Relaxed structures from a DFT study of the reaction O-GaMe2* + NH3 → O-GaMe(NH2)* + CH4 (co-reactant's ligand exchange; following O-H* + GaMe3 → O-GaMe2* + CH4; the grafted Ga is bonded to one O and one OH of the surface) on α-cristobalite SiO2(101) with 4.9 single silanols per nm²

They can include metastable forms and reference structures, such as a clean host or a free molecule. Learned potentials proposed many of the starting structures, and made any amorphous part.

A slab (CGaH20NO64Si32), relaxed in r2SCAN+rVV10 with the first 40 atoms held:
119
Lattice="12.8567 0 0 -2.0524 12.6918 0 0 0 25" pbc="T T F"
H 7.08 2.814 6
H 3.353 5.987 6
H -0.375 9.16 6
H 8.755 12.333 6
H 1.73 0.184 6.474
H 10.859 3.357 6.474
H 7.132 6.53 6.474
H 3.405 9.703 6.474
O 5.86 1.102 7.332
O 2.133 4.275 7.332
O 11.262 7.448 7.332
O 7.535 10.621 7.332
Si 6.589 2.542 7.355
Si 2.862 5.715 7.355
Si -0.866 8.888 7.355
Si 8.264 12.061 7.355
Si 2.254 0.294 7.843
O 9.266 0.518 7.774
Si 11.383 3.467 7.843
O 5.539 3.691 7.774
Si 7.656 6.64 7.843
O 1.812 6.864 7.774
Si 3.929 9.813 7.843
O 10.942 10.037 7.774
O 0 2.816 7.898
O 9.129 5.989 7.898
O 5.402 9.162 7.898
O 1.675 12.335 7.898
Si 5.232 0.017 8.345
O 2.383 1.84 8.29
Si 1.505 3.19 8.345
O 11.512 5.013 8.29
Si 10.634 6.363 8.345
O 7.785 8.186 8.29
Si 6.907 9.536 8.345
O 4.058 11.358 8.29
O 7.806 2.577 8.414
O 4.078 5.75 8.414
O 0.351 8.923 8.414
O 9.48 12.096 8.414
Si 9.108 1.721 8.848
Si 10.775 11.238 8.85
O 10.408 2.678 8.862
Si 5.377 4.889 8.853
O 6.678 5.847 8.865
Si 1.649 8.068 8.857
O 2.956 9.016 8.865
O -0.774 12.187 8.866
O 5.287 0.624 9.837
O 1.537 3.832 9.823
O 10.676 7.009 9.819
O 6.895 10.165 9.836
O 8.94 1.15 10.345
O 5.183 4.293 10.344
O 10.525 10.668 10.339
O 1.444 7.535 10.371
O 0.127 2.118 11.224
O 9.186 5.343 11.193
Si 9.992 6.747 11.25
O 1.794 11.624 11.245
Si 4.631 0.351 11.282
Si 0.886 3.548 11.265
O 5.492 8.51 11.312
Si 6.271 9.935 11.307
O 3.589 1.555 11.581
O -0.15 4.735 11.62
O 8.982 7.953 11.59
O 5.27 11.136 11.7
Si 9.424 1.383 11.872
Si 5.665 4.487 11.879
Si 1.912 7.698 11.913
Si 11.057 10.834 11.857
O -0.329 10.191 11.975
O 10.889 0.755 12.126
O 7.148 3.898 12.11
O 3.387 7.081 12.118
O 9.562 2.955 12.231
Si 8.689 4.305 12.34
O 5.757 6.053 12.25
O -1.659 12.391 12.275
O 5.755 0.372 12.439
Si 12.441 1.094 12.366
O 2.054 3.562 12.385
O 11.146 6.729 12.384
Si 4.936 7.433 12.39
O 2.013 9.241 12.401
O 7.465 9.941 12.398
Si 1.174 10.634 12.374
Si 3.367 2.675 12.727
O 8.356 0.653 12.82
O 4.633 3.676 12.831
Si -0.393 5.869 12.751
O 0.874 6.87 12.843
Si 8.766 9.059 12.756
O 10.048 10.044 12.846
Si 5.081 12.289 12.84
O -0.181 1.791 13.826
O 8.9 5.016 13.796
O 1.224 11.404 13.789
O 5.079 8.028 13.896
H 3.185 0.944 14.08
H 0.734 1.78 14.142
O 3.033 1.898 14.128
H 9.798 4.964 14.151
O -0.742 5.152 14.173
H 8.684 7.38 14.23
H 5.966 8.255 14.2
O 8.447 8.312 14.166
H -0.415 4.254 14.301
O 5.029 11.726 14.337
H 3.265 9.175 14.685
H 4.448 10.995 14.651
N 3.218 9.883 15.407
Ga 1.862 11.087 15.45
H 3.579 9.504 16.271
H 3.448 0.593 16.552
C 1.194 12.249 16.828
H 0.115 12.127 16.919
H 1.657 12.042 17.791
